Relaxed surfaces of Cu2PSe3 (Pnnm)

Miller indices refer to the conventional cell with roughly a = 7.0 Å, b = 6.3 Å, c = 11.3 Å. A slab's termination, or an adsorbate's site, needn't be the most stable one. Unless it was free, the lattice is the bulk crystal's, which may come from another functional.

A (031) slab (40 Cu, 20 P and 60 Se atoms), relaxed in r2SCAN+rVV10 with the first 56 atoms held:
120
Lattice="7.0154 0 0 0 33.9149 0 0 0 27.1844" pbc="T T F"
Cu 5.97 2.099 11.285
Cu 1.045 10.021 11.284
Cu 4.553 19.056 11.285
Cu 2.462 26.979 11.284
Se 2.278 15.393 11.482
Se 1.23 32.35 11.482
P 4.579 5.982 11.685
P 5.944 22.94 11.685
Cu 1.045 13.282 11.914
Cu 2.462 30.24 11.914
Se 4.664 0.265 12.021
Se 5.859 17.222 12.021
Se 1.23 2.164 12.203
Se 2.278 19.121 12.203
Se 4.737 3.896 12.472
Se 5.786 20.854 12.472
Se 1.156 5.795 12.654
Se 2.351 22.752 12.654
Cu 5.97 9.735 12.761
Cu 4.553 26.693 12.761
P 1.071 0.078 12.99
P 2.436 17.035 12.99
Se 4.737 7.625 13.193
Se 5.786 24.582 13.193
Cu 2.462 3.961 13.391
Cu 5.97 12.996 13.392
Cu 1.045 20.919 13.391
Cu 4.553 29.954 13.392
Se 1.23 9.333 13.59
Se 2.278 26.29 13.59
P 4.579 16.88 13.792
P 5.944 33.837 13.792
Cu 2.462 7.222 14.021
Cu 1.045 24.18 14.021
Se 4.664 11.162 14.128
Se 5.859 28.12 14.128
Se 1.23 13.061 14.311
Se 2.278 30.019 14.311
Se 4.737 14.794 14.58
Se 5.786 31.751 14.58
Se 1.156 16.692 14.762
Se 2.351 33.65 14.762
Cu 4.553 3.675 14.869
Cu 5.97 20.633 14.869
P 1.071 10.975 15.098
P 2.436 27.932 15.098
Se 5.786 1.565 15.3
Se 4.737 18.522 15.3
Cu 4.553 6.936 15.499
Cu 2.462 14.859 15.498
Cu 5.97 23.894 15.499
Cu 1.045 31.816 15.498
Se 2.278 3.273 15.697
Se 1.23 20.23 15.697
P 5.944 10.82 15.9
P 4.579 27.777 15.9
Se 5.842 29.799 7.844
Se 2.374 31.406 7.998
Se 2.559 1.173 8.32
Cu 4.656 31.87 8.438
Se 6.242 33.579 8.375
P 2.418 29.195 8.592
Se 5.981 2.126 8.86
Se 4.572 19.305 8.898
Se 1.179 21.595 9.24
Se 2.299 4.559 9.33
Cu 1.517 33.249 9.31
Cu 5.88 21.096 9.356
P 4.515 29.175 9.421
Cu 3.831 2.688 9.611
Cu 1.206 2.378 9.794
Cu 6.048 25.222 9.811
Se 4.752 23.229 9.861
Se 5.765 6.596 9.995
Cu 2.662 19.967 9.967
Se 1.351 25.147 10.005
Se 2.291 8.231 10.096
Se 4.671 27.046 10.311
Se 5.965 10.524 10.415
Se 2.317 11.901 10.509
Se 1.226 28.868 10.5
Cu 5.942 32.694 10.553
Cu 4.578 8.666 10.675
P 2.447 6.149 10.906
P 1.082 23.131 10.879
Se 5.817 12.981 10.97
Se 4.7 30.688 11.127
Cu 3.656 13.407 11.722
Cu 2.51 18.303 15.733
Cu 1.019 1.176 16.125
Se 5.848 5.098 16.191
Se 4.702 22.104 16.285
Se 2.344 6.977 16.41
Se 1.093 23.837 16.47
Se 5.67 8.815 16.794
Se 4.857 25.747 16.768
Se 2.288 10.75 16.908
Cu 4.338 13.99 16.868
Cu 2.553 25.604 16.89
Se 1.197 27.567 16.875
Cu 5.724 31.403 16.926
Cu 0.969 8.778 17.003
Cu 1.204 12.98 17.226
P 2.543 4.888 17.325
P 6.244 20.811 17.254
P 1.241 21.797 17.419
Se 5.906 12.405 17.492
Se 4.784 29.29 17.524
Cu 2.475 29.47 17.59
Cu 5.93 1.065 17.72
Se 0.942 31.187 17.848
Se 2.458 14.765 17.905
P 4.664 5.006 18.108
Se 4.708 32.977 18.326
Se 1.348 0.93 18.469
Se 4.914 2.911 18.967
Se 1.217 4.676 19.019
Cu 2.615 2.805 19.105
P 1.233 32.744 19.459
P 6.266 33.763 19.706

A (100) slab (16 Cu, 8 P and 24 Se atoms), relaxed in r2SCAN+rVV10:
48
Lattice="6.439 0 0 0 11.0994 0 0 0 29.3658" pbc="T T F"
Se 4.467 5.55 7.066
Se 1.573 3.637 8.236
Se 1.573 7.463 8.236
P 2.662 5.55 8.377
Cu 5.747 4.266 8.555
Cu 5.747 6.833 8.555
Se 5.137 0 10.522
P 3.527 5.55 10.518
Cu 0.733 3.864 10.558
Cu 0.733 7.235 10.558
Se 4.736 3.663 10.657
Se 4.736 7.436 10.657
Se 1.634 1.885 11.693
Se 1.634 9.214 11.693
P 0.457 0 11.852
Cu 4.025 1.611 11.873
Se 1.772 5.55 11.857
Cu 4.025 9.488 11.873
P 6.073 0 13.992
Cu 2.514 1.66 13.973
Cu 2.514 9.439 13.973
Se 4.911 1.902 14.136
Se 4.654 5.55 14.091
Se 4.911 9.197 14.136
Se 1.691 3.648 15.23
Se 1.691 7.452 15.23
Se 1.435 0 15.275
Cu 5.733 3.889 15.393
P 2.853 5.55 15.374
Cu 5.733 7.21 15.393
Se 4.991 0 17.509
Cu 0.806 3.938 17.492
P 3.676 5.55 17.514
Cu 0.806 7.161 17.492
Se 4.853 3.665 17.673
Se 4.853 7.435 17.673
Se 1.517 1.886 18.709
Se 1.517 9.213 18.709
P 0.308 0 18.848
Cu 3.952 1.685 18.808
Se 1.918 5.55 18.844
Cu 3.952 9.414 18.808
Cu 2.528 1.283 20.811
Cu 2.528 9.816 20.811
P 5.882 0 20.989
Se 4.792 1.913 21.13
Se 4.792 9.186 21.13
Se 1.248 0 22.299
